Relaxed structures: amorphous Nb0.8Ca0.2O2.2 on GaN

The learned potential PET-MAD made the insulator by melting and quenching. DFT then relaxed each cell, the stacks only partly.

A periodic stack with two interfaces, and hydrogen caps where the channel is cut (Ca7Ga120H18N120Nb28O86), relaxed in r2SCAN:
379
Lattice="9.5674 5.5237 0 -9.5674 5.5237 0 0 0 53.307" pbc="T T T"
Ga -0.009 0.011 0.021
Ga -1.577 2.799 0.039
Ga 3.189 5.552 0.018
Ga -4.805 2.801 0.061
Ga -6.41 5.521 0.077
Ga -0.025 5.578 0.051
Ga -1.617 8.305 0.073
Ga 1.576 8.273 0.051
N 0.034 1.866 0.59
N 3.144 1.868 0.596
N 4.765 4.543 0.554
N 1.586 4.632 0.598
N -4.768 4.651 0.64
N -3.212 7.362 0.638
N 6.375 7.365 0.584
N -1.593 4.626 0.701
N 7.968 4.621 0.684
N -0.023 7.406 0.697
N 3.184 7.38 0.697
N 1.567 10.114 0.655
Ga 0.014 1.848 2.564
Ga 3.182 1.857 2.562
Ga -4.776 4.614 2.596
Ga -1.597 4.611 2.616
Ga 1.593 4.601 2.567
Ga 4.782 4.586 2.552
Ga 7.973 4.606 2.608
Ga -3.198 7.364 2.585
Ga -0.003 7.371 2.621
Ga 3.186 7.366 2.619
Ga 6.38 7.362 2.575
Ga 1.586 10.122 2.604
N 0 0 3.237
N -4.784 2.762 3.237
N -1.595 2.762 3.237
N 1.595 2.762 3.237
N 4.784 2.762 3.237
N -6.378 5.524 3.237
N -3.189 5.524 3.237
N 0 5.524 3.237
N 3.189 5.524 3.237
N 6.378 5.524 3.237
N -1.595 8.286 3.237
N 1.595 8.286 3.237
Ga 0 0 5.194
Ga -4.784 2.762 5.194
Ga -1.595 2.762 5.194
Ga 1.595 2.762 5.194
Ga 4.784 2.762 5.194
Ga -6.378 5.524 5.194
Ga -3.189 5.524 5.194
Ga 0 5.524 5.194
Ga 3.189 5.524 5.194
Ga 6.378 5.524 5.194
Ga -1.595 8.286 5.194
Ga 1.595 8.286 5.194
N -3.189 1.841 5.835
N 0 1.841 5.835
N 3.189 1.841 5.835
N -7.973 4.603 5.835
N -4.784 4.603 5.835
N -1.595 4.603 5.835
N 1.595 4.603 5.835
N 4.784 4.603 5.835
N 7.973 4.603 5.835
N -3.189 7.365 5.835
N 0 7.365 5.835
N 3.189 7.365 5.835
Ga -3.189 1.841 7.792
Ga 0 1.841 7.792
Ga 3.189 1.841 7.792
Ga -7.973 4.603 7.792
Ga -4.784 4.603 7.792
Ga -1.595 4.603 7.792
Ga 1.595 4.603 7.792
Ga 4.784 4.603 7.792
Ga 7.973 4.603 7.792
Ga -3.189 7.365 7.792
Ga 0 7.365 7.792
Ga 3.189 7.365 7.792
N 0 0 8.432
N -4.784 2.762 8.432
N -1.595 2.762 8.432
N 1.595 2.762 8.432
N 4.784 2.762 8.432
N -6.378 5.524 8.432
N -3.189 5.524 8.432
N 0 5.524 8.432
N 3.189 5.524 8.432
N 6.378 5.524 8.432
N -1.595 8.286 8.432
N 1.595 8.286 8.432
Ga 0 0 10.389
Ga -4.784 2.762 10.389
Ga -1.595 2.762 10.389
Ga 1.595 2.762 10.389
Ga 4.784 2.762 10.389
Ga -6.378 5.524 10.389
Ga -3.189 5.524 10.389
Ga 0 5.524 10.389
Ga 3.189 5.524 10.389
Ga 6.378 5.524 10.389
Ga -1.595 8.286 10.389
Ga 1.595 8.286 10.389
N -3.189 1.841 11.029
N 0 1.841 11.029
N 3.189 1.841 11.029
N -7.973 4.603 11.029
N -4.784 4.603 11.029
N -1.595 4.603 11.029
N 1.595 4.603 11.029
N 4.784 4.603 11.029
N 7.973 4.603 11.029
N -3.189 7.365 11.029
N 0 7.365 11.029
N 3.189 7.365 11.029
H -3.189 1.841 12.049
H 0 1.841 12.049
H 3.189 1.841 12.049
H -7.973 4.603 12.049
H -1.595 4.603 12.049
H 4.784 4.603 12.049
H -3.189 7.365 12.049
H 0 7.365 12.049
H 3.189 7.365 12.049
H -3.189 1.841 16.009
H 0 1.841 16.009
H 3.189 1.841 16.009
H -7.973 4.603 16.009
H -1.595 4.603 16.009
H 4.784 4.603 16.009
H -3.189 7.365 16.009
H 0 7.365 16.009
H 3.189 7.365 16.009
N -3.189 1.841 17.029
N 0 1.841 17.029
N 3.189 1.841 17.029
N -7.973 4.603 17.029
N -4.784 4.603 17.029
N -1.595 4.603 17.029
N 1.595 4.603 17.029
N 4.784 4.603 17.029
N 7.973 4.603 17.029
N -3.189 7.365 17.029
N 0 7.365 17.029
N 3.189 7.365 17.029
Ga 0 0 17.669
Ga -4.784 2.762 17.669
Ga -1.595 2.762 17.669
Ga 1.595 2.762 17.669
Ga 4.784 2.762 17.669
Ga -6.378 5.524 17.669
Ga -3.189 5.524 17.669
Ga 0 5.524 17.669
Ga 3.189 5.524 17.669
Ga 6.378 5.524 17.669
Ga -1.595 8.286 17.669
Ga 1.595 8.286 17.669
N 0 0 19.626
N -4.784 2.762 19.626
N -1.595 2.762 19.626
N 1.595 2.762 19.626
N 4.784 2.762 19.626
N -6.378 5.524 19.626
N -3.189 5.524 19.626
N 0 5.524 19.626
N 3.189 5.524 19.626
N 6.378 5.524 19.626
N -1.595 8.286 19.626
N 1.595 8.286 19.626
Ga -3.189 1.841 20.266
Ga 0 1.841 20.266
Ga 3.189 1.841 20.266
Ga -7.973 4.603 20.266
Ga -4.784 4.603 20.266
Ga -1.595 4.603 20.266
Ga 1.595 4.603 20.266
Ga 4.784 4.603 20.266
Ga 7.973 4.603 20.266
Ga -3.189 7.365 20.266
Ga 0 7.365 20.266
Ga 3.189 7.365 20.266
N -3.189 1.841 22.223
N 0 1.841 22.223
N 3.189 1.841 22.223
N -7.973 4.603 22.223
N -4.784 4.603 22.223
N -1.595 4.603 22.223
N 1.595 4.603 22.223
N 4.784 4.603 22.223
N 7.973 4.603 22.223
N -3.189 7.365 22.223
N 0 7.365 22.223
N 3.189 7.365 22.223
Ga 0 0 22.863
Ga -4.784 2.762 22.863
Ga -1.595 2.762 22.863
Ga 1.595 2.762 22.863
Ga 4.784 2.762 22.863
Ga -6.378 5.524 22.863
Ga -3.189 5.524 22.863
Ga 0 5.524 22.863
Ga 3.189 5.524 22.863
Ga 6.378 5.524 22.863
Ga -1.595 8.286 22.863
Ga 1.595 8.286 22.863
N 0 0 24.82
N -4.784 2.762 24.82
N -1.595 2.762 24.82
N 1.595 2.762 24.82
N 4.784 2.762 24.82
N -6.378 5.524 24.82
N -3.189 5.524 24.82
N 0 5.524 24.82
N 3.189 5.524 24.82
N 6.378 5.524 24.82
N -1.595 8.286 24.82
N 1.595 8.286 24.82
Ga 0.01 1.847 25.466
Ga -4.78 4.606 25.468
Ga -1.588 4.614 25.483
Ga 1.588 4.608 25.49
Ga 4.784 4.605 25.453
Ga -6.38 7.357 25.462
Ga -3.182 7.359 25.473
Ga -0.004 7.357 25.513
Ga 3.18 7.365 25.473
Ga 6.38 7.362 25.452
Ga -1.594 10.123 25.456
Ga 1.597 10.122 25.452
N 0.042 1.86 27.442
N -4.772 4.589 27.413
N -1.58 4.61 27.423
N 1.602 4.606 27.44
N 4.793 4.596 27.389
N -6.364 7.323 27.409
N -3.168 7.345 27.432
N 3.164 7.356 27.448
N 6.386 7.35 27.394
N -1.583 10.129 27.396
N 1.593 10.113 27.377
N -0.018 7.347 27.484
Ga -1.579 2.759 27.983
Ga -9.56 5.523 27.985
Ga -6.37 5.481 28.048
Ga 3.204 5.513 28.045
Ga 6.387 5.516 28.027
Ga -4.766 8.26 27.988
Ga 4.768 8.261 28.011
Ga 1.663 2.767 28.078
Ga -3.179 5.514 28.09
Ga -1.606 8.307 28.1
Ga 1.571 8.291 28.092
Ga 0.004 5.496 28.215
O -9.43 5.531 29.849
O -4.805 8.263 29.825
O -1.647 2.797 29.855
O 1.98 2.917 29.925
O -6.547 5.189 29.867
O -3.21 5.269 29.939
O 3.369 5.335 29.91
O 6.478 5.336 29.851
O 4.906 8.152 29.854
O -1.718 8.453 29.948
O 1.396 8.488 29.929
O 0.024 5.411 30.034
Nb -3.236 3.523 30.62
Nb 3.531 3.76 30.81
Nb -8.092 4.737 30.806
Ca -0.162 7.328 31.15
Ca 0.162 3.458 31.164
Nb 6.876 4.127 31.194
O 5.176 4.041 31.991
O -7.74 6.191 32.1
O 7.801 5.299 32.327
O -3.016 3.206 32.363
O 0.659 9.267 32.389
O 2.6 3.797 32.551
O -1.759 8.268 32.634
O -0.067 2.61 33.237
Nb 1.15 1.368 33.685
Ca 6.328 6.849 33.665
Nb -0.81 9.469 33.736
Nb 3.227 3.886 34.444
O 4.556 5.308 34.503
O -9.349 5.508 34.476
O 4.592 8.337 34.489
O 2.583 2.017 34.689
O 7.189 4.64 34.723
O 1.905 4.615 35.349
O -0.333 8.482 35.37
O 4.594 3.219 35.792
Nb 5.793 4.66 36.011
O 6.054 6.655 36.109
Nb 4.558 7.863 36.185
O 2.971 7.142 36.649
O -0.846 6.316 37.111
O -2.461 9.005 37.067
Nb -0.764 8.108 37.197
Ca 1.534 5.605 37.283
O -4.563 3.792 37.42
O 4.968 4.944 37.843
O 0.808 8.323 38.351
Ca -3.834 8.18 38.741
O -1.8 3.96 38.813
Nb -3.612 3.841 39.041
O -3.54 5.797 39.095
O -1.655 7.727 39.16
O 5.793 7.376 39.259
O 0.415 5.78 39.371
Nb -1.46 5.895 39.445
O 2.91 6.02 39.409
Nb 4.827 5.743 39.602
Nb 1.69 7.478 39.891
O 5.453 4.218 40.301
O 3.138 8.592 40.447
O -3.869 3.943 41.069
O -1.697 5.643 41.284
O 0.913 7.31 41.477
O 4.567 6.432 41.572
Nb 4.313 8.169 42.021
O -0.946 3.344 42.416
Nb -2.46 4.184 42.581
Ca 0.29 5.507 42.682
O -3.726 3.016 43.409
O 3.234 8.171 43.418
O -1.907 5.404 43.99
O 0.726 5.114 44.842
Ca 4.508 7.895 45.388
Nb -1.397 5.377 45.908
O 2.932 6.549 46.187
O -5.388 4.315 46.474
Nb 1.525 5.511 46.478
O -1.105 3.76 46.555
O -0.894 1.139 46.731
O -3.027 5.661 46.735
O -0.151 6.431 46.903
O 5.277 4.959 47.079
O -3.476 2.717 47.202
O 1.895 3.955 47.434
Nb -4.211 4.457 47.779
Nb -1.631 2.138 47.884
Nb 5.285 4.997 48.782
O 7.364 5.98 49.033
O -4.206 6.42 49.01
O 2.404 1.57 49.109
O -0.258 2.831 49.118
O -2.567 4.064 49.125
O 1.951 7.291 49.133
O -5.662 4.404 49.209
O 4.727 6.803 49.255
Nb 1.842 3.491 49.413
O 3.638 4.156 49.374
O -3.096 9.024 49.404
O 0.668 5.071 49.505
O -1.443 6.509 49.478
O -0.297 8.951 49.553
Nb -5.928 6.106 50.031
Nb 0.36 7.281 50.112
Nb -1.151 4.459 50.246
Nb -3.023 7.258 50.297
Nb 8.015 4.747 50.386
Nb 3.452 7.417 50.467
O 1.741 3.134 51.292
O -4.751 7.499 51.349
O -2.844 5.619 51.437
O 6.525 5.231 51.475
O 9.289 5.459 51.494
O 3.31 5.924 51.505
O 1.543 8.031 51.509
O -1.788 8.352 51.523
O -5.124 2.997 51.571
O -1.338 3.214 51.581
O -6.705 5.553 51.577
O -0.193 5.891 51.565
Ga 1.59 2.82 53.134
Ga -4.808 8.186 53.19
Ga -3.147 5.526 53.278
Ga 6.374 5.491 53.281

A periodic stack with two interfaces, and hydrogen caps where the channel is cut (Ca7Ga120H18N120Nb28O86), relaxed in r2SCAN:
379
Lattice="9.5674 5.5237 0 -9.5674 5.5237 0 0 0 51.4686" pbc="T T T"
Ga -4.757 2.747 0.031
Ga -1.614 2.741 0.004
Ga 4.786 2.767 0.045
Ga -9.534 5.53 0.006
Ga 0.046 5.49 0.012
Ga -3.165 5.56 0.041
Ga 3.19 5.564 -0.001
Ga 1.632 8.329 0.005
Ga -1.578 8.318 0.056
N 0.025 1.865 0.583
N -4.772 4.62 0.582
N -1.584 4.602 0.625
N 4.784 4.615 0.604
N 7.996 4.632 0.64
N 0.028 7.366 0.58
N -3.183 1.837 0.694
N 3.203 1.854 0.662
N -7.944 4.627 0.672
N 1.635 4.608 0.679
N -3.175 7.393 0.684
N 3.199 7.391 0.667
Ga -3.189 1.84 2.611
Ga 0.005 1.846 2.57
Ga 3.188 1.842 2.599
Ga -7.967 4.607 2.601
Ga -4.787 4.605 2.573
Ga -1.593 4.6 2.588
Ga 1.604 4.601 2.604
Ga 4.782 4.607 2.578
Ga 7.975 4.613 2.594
Ga -3.19 7.37 2.618
Ga 0.008 7.364 2.576
Ga 3.189 7.367 2.601
N 0 0 3.237
N -4.784 2.762 3.237
N -1.595 2.762 3.237
N 1.595 2.762 3.237
N 4.784 2.762 3.237
N -6.378 5.524 3.237
N -3.189 5.524 3.237
N 0 5.524 3.237
N 3.189 5.524 3.237
N 6.378 5.524 3.237
N -1.595 8.286 3.237
N 1.595 8.286 3.237
Ga 0 0 5.194
Ga -4.784 2.762 5.194
Ga -1.595 2.762 5.194
Ga 1.595 2.762 5.194
Ga 4.784 2.762 5.194
Ga -6.378 5.524 5.194
Ga -3.189 5.524 5.194
Ga 0 5.524 5.194
Ga 3.189 5.524 5.194
Ga 6.378 5.524 5.194
Ga -1.595 8.286 5.194
Ga 1.595 8.286 5.194
N -3.189 1.841 5.835
N 0 1.841 5.835
N 3.189 1.841 5.835
N -7.973 4.603 5.835
N -4.784 4.603 5.835
N -1.595 4.603 5.835
N 1.595 4.603 5.835
N 4.784 4.603 5.835
N 7.973 4.603 5.835
N -3.189 7.365 5.835
N 0 7.365 5.835
N 3.189 7.365 5.835
Ga -3.189 1.841 7.792
Ga 0 1.841 7.792
Ga 3.189 1.841 7.792
Ga -7.973 4.603 7.792
Ga -4.784 4.603 7.792
Ga -1.595 4.603 7.792
Ga 1.595 4.603 7.792
Ga 4.784 4.603 7.792
Ga 7.973 4.603 7.792
Ga -3.189 7.365 7.792
Ga 0 7.365 7.792
Ga 3.189 7.365 7.792
N 0 0 8.432
N -4.784 2.762 8.432
N -1.595 2.762 8.432
N 1.595 2.762 8.432
N 4.784 2.762 8.432
N -6.378 5.524 8.432
N -3.189 5.524 8.432
N 0 5.524 8.432
N 3.189 5.524 8.432
N 6.378 5.524 8.432
N -1.595 8.286 8.432
N 1.595 8.286 8.432
Ga 0 0 10.389
Ga -4.784 2.762 10.389
Ga -1.595 2.762 10.389
Ga 1.595 2.762 10.389
Ga 4.784 2.762 10.389
Ga -6.378 5.524 10.389
Ga -3.189 5.524 10.389
Ga 0 5.524 10.389
Ga 3.189 5.524 10.389
Ga 6.378 5.524 10.389
Ga -1.595 8.286 10.389
Ga 1.595 8.286 10.389
N -3.189 1.841 11.029
N 0 1.841 11.029
N 3.189 1.841 11.029
N -7.973 4.603 11.029
N -4.784 4.603 11.029
N -1.595 4.603 11.029
N 1.595 4.603 11.029
N 4.784 4.603 11.029
N 7.973 4.603 11.029
N -3.189 7.365 11.029
N 0 7.365 11.029
N 3.189 7.365 11.029
H -3.189 1.841 12.049
H 0 1.841 12.049
H 3.189 1.841 12.049
H -7.973 4.603 12.049
H -1.595 4.603 12.049
H 4.784 4.603 12.049
H -3.189 7.365 12.049
H 0 7.365 12.049
H 3.189 7.365 12.049
H -3.189 1.841 16.009
H 0 1.841 16.009
H 3.189 1.841 16.009
H -7.973 4.603 16.009
H -1.595 4.603 16.009
H 4.784 4.603 16.009
H -3.189 7.365 16.009
H 0 7.365 16.009
H 3.189 7.365 16.009
N -3.189 1.841 17.029
N 0 1.841 17.029
N 3.189 1.841 17.029
N -7.973 4.603 17.029
N -4.784 4.603 17.029
N -1.595 4.603 17.029
N 1.595 4.603 17.029
N 4.784 4.603 17.029
N 7.973 4.603 17.029
N -3.189 7.365 17.029
N 0 7.365 17.029
N 3.189 7.365 17.029
Ga 0 0 17.669
Ga -4.784 2.762 17.669
Ga -1.595 2.762 17.669
Ga 1.595 2.762 17.669
Ga 4.784 2.762 17.669
Ga -6.378 5.524 17.669
Ga -3.189 5.524 17.669
Ga 0 5.524 17.669
Ga 3.189 5.524 17.669
Ga 6.378 5.524 17.669
Ga -1.595 8.286 17.669
Ga 1.595 8.286 17.669
N 0 0 19.626
N -4.784 2.762 19.626
N -1.595 2.762 19.626
N 1.595 2.762 19.626
N 4.784 2.762 19.626
N -6.378 5.524 19.626
N -3.189 5.524 19.626
N 0 5.524 19.626
N 3.189 5.524 19.626
N 6.378 5.524 19.626
N -1.595 8.286 19.626
N 1.595 8.286 19.626
Ga -3.189 1.841 20.266
Ga 0 1.841 20.266
Ga 3.189 1.841 20.266
Ga -7.973 4.603 20.266
Ga -4.784 4.603 20.266
Ga -1.595 4.603 20.266
Ga 1.595 4.603 20.266
Ga 4.784 4.603 20.266
Ga 7.973 4.603 20.266
Ga -3.189 7.365 20.266
Ga 0 7.365 20.266
Ga 3.189 7.365 20.266
N -3.189 1.841 22.223
N 0 1.841 22.223
N 3.189 1.841 22.223
N -7.973 4.603 22.223
N -4.784 4.603 22.223
N -1.595 4.603 22.223
N 1.595 4.603 22.223
N 4.784 4.603 22.223
N 7.973 4.603 22.223
N -3.189 7.365 22.223
N 0 7.365 22.223
N 3.189 7.365 22.223
Ga 0 0 22.863
Ga -4.784 2.762 22.863
Ga -1.595 2.762 22.863
Ga 1.595 2.762 22.863
Ga 4.784 2.762 22.863
Ga -6.378 5.524 22.863
Ga -3.189 5.524 22.863
Ga 0 5.524 22.863
Ga 3.189 5.524 22.863
Ga 6.378 5.524 22.863
Ga -1.595 8.286 22.863
Ga 1.595 8.286 22.863
N 0 0 24.82
N -4.784 2.762 24.82
N -1.595 2.762 24.82
N 1.595 2.762 24.82
N 4.784 2.762 24.82
N -6.378 5.524 24.82
N -3.189 5.524 24.82
N 0 5.524 24.82
N 3.189 5.524 24.82
N 6.378 5.524 24.82
N -1.595 8.286 24.82
N 1.595 8.286 24.82
Ga -4.79 4.602 25.449
Ga -6.381 7.361 25.447
Ga -3.193 1.844 25.468
Ga -0.009 1.837 25.503
Ga -1.595 4.597 25.481
Ga 1.599 4.606 25.456
Ga 4.781 4.606 25.48
Ga 7.971 4.606 25.499
Ga -3.192 7.364 25.465
Ga 0.002 7.365 25.451
Ga 3.186 7.365 25.46
Ga 1.595 10.125 25.479
N 3.162 1.828 27.371
N -4.809 4.599 27.372
N -1.601 4.591 27.449
N 1.594 4.599 27.394
N 4.764 4.597 27.436
N -3.208 7.355 27.417
N -0.014 7.354 27.378
N 3.169 7.359 27.392
N 6.346 7.37 27.397
N 1.587 10.113 27.426
N -0.032 1.826 27.497
N 7.954 4.601 27.485
Ga 4.755 2.745 28.025
Ga 1.595 2.757 28.004
Ga -6.386 5.526 28.041
Ga -3.218 5.509 28.021
Ga 0.003 5.523 28.009
Ga -1.607 8.258 28.043
Ga 1.572 8.263 28.05
Ga 4.748 8.291 28.011
Ga -1.653 2.752 28.132
Ga 3.178 5.535 28.067
Ga 6.339 5.538 28.088
Ga 0.007 11.014 28.13
O -3.486 5.259 29.822
O -1.458 7.91 29.839
O -5.021 8.121 29.828
O -1.975 2.641 29.938
O 1.766 2.924 29.861
O 0.195 5.497 29.874
O -6.31 5.613 29.89
O 3.005 5.713 29.906
O 6.185 5.782 29.894
O 1.515 8.11 29.884
O 4.561 8.349 29.875
O 0.22 10.796 29.962
Nb 1.496 4.463 31.021
Nb -4.723 4.677 31.031
Nb -0.293 7.204 31.074
Nb 6.417 7.215 31.064
Nb 3.041 7.348 31.136
Nb -6.157 7.466 31.14
Nb 1.152 10.327 31.478
O 2.959 9.261 31.803
O -7.632 6.494 31.898
O -4.943 6.303 32.031
O 1.64 6.319 31.967
O 4.559 6.85 32.008
O -3.68 3.581 32.114
O 2.967 3.585 32.072
O 0.239 8.644 32.073
O -1.322 6.212 32.232
O 0.277 3.971 32.25
O 7.438 6.561 32.389
O 0.052 10.859 32.951
Nb -1.396 4.829 33.691
Nb -0.76 1.172 34.009
O -1.694 2.892 34.026
Ca 1.736 3.834 34.197
O -2.934 5.198 34.525
O 0.759 1.877 34.578
Ca -3.995 3.209 34.587
O -0.042 5.161 34.785
O 3.896 7.483 35.465
O 8.053 5.897 35.618
O 2.994 4.658 35.73
Nb 3.627 6.092 36.593
O -3.029 2.569 36.722
O 5.432 5.495 37.145
Nb 7.008 6.456 37.098
O 2.588 6.437 38.076
O -1.054 6.789 38.644
O 7.62 6.306 38.917
Ca 0.942 6.009 39.365
O -4.012 6.819 39.491
O -5.865 4.418 39.794
Nb -2.193 7.491 39.791
O 2.771 1.936 39.888
O -1.961 9.397 40.034
Nb -5.539 6.166 40.366
O 1.115 8.129 40.417
O -0.034 1.364 40.48
Nb 8.063 5.638 40.65
O 0.996 4.057 40.82
Nb 2.474 9.069 41.101
Nb 1.388 2.383 41.224
O -1.648 6.864 41.37
O -7.275 5.495 41.612
O 6.704 6.2 41.824
O 3.581 7.819 41.911
O -4.683 6.205 42.081
O -0.423 10.317 42.086
O 2.998 2.607 42.552
Ca -0.486 8.025 42.845
O 0.622 1.679 42.98
O 1.663 9.001 43.008
Nb -8.606 5.436 43.4
Nb 5.934 6.24 43.622
Nb -5.554 7.016 43.581
O 4.104 5.851 43.658
Nb 2.716 7.275 43.681
O 1.035 6.582 43.992
O -3.538 2.343 44.266
O -6.857 5.93 44.327
O -4.591 8.273 44.649
O 6.881 5.113 44.775
O -3.953 5.787 44.847
O -0.075 10.476 44.847
O -1.633 7.775 44.866
O 3.183 8.111 45.142
Nb -3.255 7.282 45.651
Ca -4.586 3.731 45.865
Ca 0.139 6.683 46.124
Nb -1.495 10.166 46.305
O 0.313 4.591 47.131
O -2.755 8.95 47.052
O -2.158 6.47 47.2
O 0.125 9.461 47.241
O -3.02 3.197 47.34
O 7.771 6.142 47.261
O -4.692 7.086 47.32
O -7.591 6.301 47.421
O 4.76 6.815 47.437
O 2.903 3.553 47.46
O 1.925 6.519 47.512
O 3.118 9.214 47.586
Nb 3.213 1.898 48.317
Ca -1.603 4.514 48.35
Nb -8.074 4.677 48.416
Nb 1.632 4.73 48.396
Nb 3.328 7.514 48.41
Nb 6.474 7.185 48.453
Nb -3.075 7.472 48.687
O -1.892 2.638 49.649
O 1.966 2.965 49.617
O 6.378 5.697 49.647
O -6.53 5.806 49.606
O 2.95 5.823 49.644
O -4.728 8.051 49.635
O 1.894 8.587 49.644
O 0.201 5.118 49.685
O -9.26 5.349 49.656
O -3.011 5.844 49.657
O 4.826 8.013 49.664
O -1.813 8.348 49.677
Ga 1.638 2.792 51.449
Ga -6.379 5.558 51.438
Ga 6.39 5.536 51.452
